Relaxed point defects in CdP2 (P43212)

Each is one defect in a periodic cell, named by the atoms that it adds and removes. Nearby atoms may have rearranged, and its site needn't be the most stable one. Unless it was free, the lattice is the bulk crystal's, which may come from another functional.

One interstitial Si atom (Cd32P64Si), relaxed in r2SCAN with the lattice free:
97
Lattice="10.6773 0.0203 0.0195 0.0204 10.6864 -0.0314 -15.9496 15.9412 19.8065" pbc="T T T"
Cd 3.356 0.836 0.986
Cd 8.654 0.837 0.955
Cd 3.372 6.179 0.965
Cd 8.717 6.18 0.969
P 1.558 4.337 1.295
P 6.899 4.341 1.291
P 1.564 9.669 1.256
P 6.867 9.688 1.278
P 2.593 8.171 2.445
P 7.92 8.18 2.434
P -0.106 10.562 2.408
P 2.594 2.832 2.476
P 7.917 2.823 2.467
P -0.08 5.227 2.498
P 5.272 5.25 2.49
P 5.249 10.585 2.502
P -1.109 3.689 3.641
P -1.14 9.081 3.616
P 4.225 3.755 3.669
P 4.222 9.063 3.665
Cd 0.676 7.263 3.95
Cd 0.7 12.498 3.908
Cd 6.056 7.24 3.983
Cd 6.042 12.582 3.977
Cd -1.866 4.73 5.826
Cd 3.547 4.979 5.828
Cd -1.879 10 5.894
Cd 3.556 9.951 5.973
P 1.563 11.585 6.148
P -3.618 6.579 6.227
P 1.611 6.622 6.234
P -3.701 11.831 6.22
P 2.038 13.661 6.721
P -2.743 13.492 7.35
P -5.115 16.198 7.335
P 0.033 16.328 7.297
P 0.093 10.698 7.448
P -5.213 10.843 7.443
P 2.558 8.129 7.531
P -2.773 8.178 7.486
P 0.799 14.499 8.267
P -4.214 14.534 8.539
Si 3.073 14.687 8.508
P -4.327 9.179 8.64
P 1.052 9.15 8.704
Cd -0.9 12.586 8.919
Cd -6.125 7.28 8.981
Cd -0.815 7.393 9.022
Cd -6.052 12.671 9.098
Cd -3.289 15.164 10.843
Cd -8.596 9.806 10.927
Cd -3.298 9.808 10.902
Cd -8.52 15.019 10.983
P -1.461 11.653 11.223
P -6.775 17.006 11.235
P -1.453 16.989 11.193
P -6.763 11.606 11.317
P 0.163 10.755 12.45
P -2.505 13.181 12.362
P -5.146 16.085 12.428
P 0.198 16.084 12.377
P -7.813 18.509 12.401
P -2.486 18.501 12.366
P -5.13 10.72 12.508
P -7.799 13.09 12.512
P -9.5 12.232 13.635
P -4.086 12.268 13.619
P -9.462 17.574 13.559
P -4.094 17.59 13.592
Cd -0.618 14.132 13.899
Cd -5.907 19.419 13.941
Cd -0.602 19.441 13.9
Cd -5.892 14.105 13.96
Cd -8.743 16.637 15.831
Cd -8.739 21.97 15.849
Cd -3.37 21.979 15.841
Cd -3.395 16.643 15.86
P -12.236 14.808 16.156
P -6.9 14.827 16.187
P -12.222 20.137 16.153
P -6.891 20.166 16.167
P -10.723 15.844 17.323
P -5.385 15.866 17.346
P -10.717 21.178 17.328
P -5.369 21.202 17.324
P -13.113 23.861 17.332
P -13.131 18.515 17.364
P -7.797 18.531 17.362
P -7.778 23.874 17.355
P -11.621 17.476 18.532
P -6.285 17.505 18.538
P -11.612 22.826 18.512
P -6.263 22.841 18.523
Cd -15.099 24.636 18.816
Cd -9.776 24.645 18.833
Cd -15.118 19.3 18.853
Cd -9.783 19.293 18.86
